Relaxed structures from a DFT study of the aqueous cleavage of the Si-O bond of SiF3-OPO(OH)2 (a cluster model of phosphosilicate glass) by HF2⁻; 3 further explicit waters

They can include metastable forms and fragments. Learned potentials proposed many of the starting structures.

The reactants' complex (5 F, 9 H, 7 O, 1 P and 1 Si atoms, charge -1, singlet), relaxed in B3LYP-D4 in a continuum of water:
23
pbc="F F F"
O -0.158 -1.105 -2.124
P 0.2 0.353 -2.223
O 1.602 0.664 -1.553
O 0.147 1.008 -3.554
O -0.847 1.102 -1.204
Si -1.217 2.544 -0.645
F -1.567 3.545 -1.828
F -0.051 3.244 0.162
F -2.511 2.476 0.26
F -2.101 -0.771 1.432
F -0.614 0.916 1.87
O 1.748 0.084 1.014
O -0.844 -2.338 -0.05
O 1.422 -2.619 1.143
H 1.692 0.411 -0.583
H -1.336 0.119 1.669
H -0.576 -1.809 -0.908
H 2.464 0.544 1.479
H 1.654 -1.658 1.194
H 0.903 0.44 1.389
H -1.392 -1.71 0.543
H 0.031 -2.519 0.451
H 1.351 -2.92 2.063

The products' complex (5 F, 9 H, 7 O, 1 P and 1 Si atoms, charge -1, singlet), relaxed in B3LYP-D4 in a continuum of water:
23
pbc="F F F"
O -0.08 0.189 1.226
P -1.097 0.967 0.456
O -2.014 0.034 -0.422
O -2.142 1.746 1.31
O -0.452 2.052 -0.474
Si 0.58 -2.808 -1.171
F -0.014 -3.601 -2.515
F 0.468 -4.158 -0.178
F -1.009 -2.345 -0.685
F 2.177 -3.167 -1.538
F 0.701 -1.325 -1.994
O 1.645 1.179 -1.697
O -1.334 3.777 2.683
O 1.231 -1.856 0.35
H -1.649 -0.883 -0.565
H -1.794 2.542 1.845
H 0.705 -1.054 0.685
H 1.395 -2.428 1.118
H 1.419 0.228 -1.8
H -0.648 3.528 3.324
H 0.399 1.745 -0.953
H 2.425 1.194 -1.119
H -0.912 4.443 2.115

An intermediate (5 F, 9 H, 7 O, 1 P and 1 Si atoms, charge -1, singlet), relaxed in B3LYP-D4 in a continuum of water:
23
pbc="F F F"
O -0.526 -1.535 -2.171
P -0.819 -0.499 -1.052
O -0.28 0.872 -1.562
O -2.283 -0.518 -0.749
O -0.004 -0.869 0.233
Si 1.441 -0.638 1.045
F 2.224 -1.958 1.578
F 0.598 -0.551 2.507
F 2.026 0.856 1.318
F -3.412 0.222 1.253
F 2.343 -0.691 -0.388
O -1.267 1.57 2.389
O 1.933 -1.955 -2.753
O -0.496 2.787 0.095
H -0.361 1.67 -0.902
H -2.931 -0.089 0.419
H 0.45 -1.711 -2.436
H -2.082 1.116 2.092
H -0.636 0.845 2.558
H 2.319 -1.611 -1.922
H 2.143 -2.902 -2.764
H -0.745 2.374 0.968
H 0.363 3.213 0.246

An intermediate (5 F, 9 H, 7 O, 1 P and 1 Si atoms, charge -1, singlet), relaxed in B3LYP-D4 in a continuum of water:
23
pbc="F F F"
O -0.192 1.676 -2.009
P 0.212 0.251 -1.877
O -0.707 -0.663 -2.797
O 1.707 0.062 -2.385
O 0.134 -0.297 -0.453
Si 0.489 -1.894 0.3
F -0.349 -2.664 -0.985
F 0.811 -3.368 1.027
F 1.315 -1.056 1.538
F 1.938 -1.981 -0.616
F -0.974 -1.735 1.17
O -0.772 2.456 0.434
O 1.349 1.669 1.626
O -2.406 0.594 1.073
H -0.75 -1.579 -2.437
H 2.119 -0.719 -1.949
H -1.888 -0.242 1.114
H -0.576 2.268 -0.542
H 0.088 2.192 0.942
H 1.398 1.906 2.565
H 1.335 0.684 1.6
H -1.468 1.745 0.714
H -2.813 0.694 1.947

An intermediate (5 F, 9 H, 7 O, 1 P and 1 Si atoms, charge -1, singlet), relaxed in B3LYP-D4 in a continuum of water:
23
pbc="F F F"
O -0.053 -0.997 2.348
P 0.726 -0.706 1.114
O 2.203 -0.362 1.524
O 0.766 -2.006 0.196
O 0.17 0.443 0.255
Si 0.004 0.938 -1.443
F -0.9 2.247 -0.929
F 1.44 1.825 -1.42
F -0.31 1.298 -3.052
F -3.298 0.19 0.386
F 0.845 -0.465 -1.938
O -2.642 -0.798 2.423
O -1.573 -0.116 -1.47
O 3.653 0.671 -0.364
H 2.8 0.027 0.796
H 0.887 -1.765 -0.75
H -3.013 -1.693 2.496
H -3.001 -0.28 1.331
H -1.637 -0.905 2.406
H -2.246 0.024 -0.734
H -2.055 -0.084 -2.314
H 4.275 1.335 -0.026
H 2.959 1.18 -0.835

An intermediate (5 F, 9 H, 7 O, 1 P and 1 Si atoms, charge -1, singlet), relaxed in B3LYP-D4 in a continuum of water:
23
pbc="F F F"
O -0.329 0.012 2.425
P 0.747 -0.349 1.426
O 2.054 0.412 1.859
O 1.019 -1.827 1.267
O 0.378 0.202 -0.007
Si -0.263 1.374 -0.965
F -0.777 2.759 -0.304
F 1.223 2.06 -1.324
F -0.488 0.976 -2.516
F -2.468 0.867 1.879
F -0.393 -3.199 -0.083
O 3.573 1.045 -0.155
O -1.974 0.743 -0.687
O -2.298 -1.711 -1.321
H 2.712 0.59 1.107
H 0.218 -2.6 0.508
H 2.867 1.405 -0.726
H -1.519 0.482 2.145
H 3.933 0.288 -0.642
H -2.298 0.829 0.251
H -2.118 -0.24 -0.96
H -2.203 -1.855 -2.276
H -1.597 -2.262 -0.901

An intermediate (5 F, 9 H, 7 O, 1 P and 1 Si atoms, charge -1, singlet), relaxed in B3LYP-D4 in a continuum of water:
23
pbc="F F F"
O 2.694 -2.177 0.479
P 1.948 -1.054 -0.121
O 0.891 -1.595 -1.155
O 2.928 -0.068 -0.852
O 1.15 -0.131 0.865
Si -0.065 -0.186 2.021
F 0.448 -1.675 2.619
F 0.269 0.51 3.456
F -0.63 1.325 1.461
F 2.138 2.286 -1.404
F -0.94 -0.072 -2.077
O -1.576 -0.82 1.654
O -0.179 2.175 -1.046
O -2.771 -0.342 -0.571
H 0.204 -0.955 -1.523
H 2.596 0.859 -1.078
H -0.486 1.354 -1.527
H -1.68 -1.759 1.88
H -2.345 -0.532 0.34
H 1.011 2.255 -1.226
H -0.327 1.964 -0.094
H -3.315 -1.115 -0.809
H -1.961 -0.245 -1.291
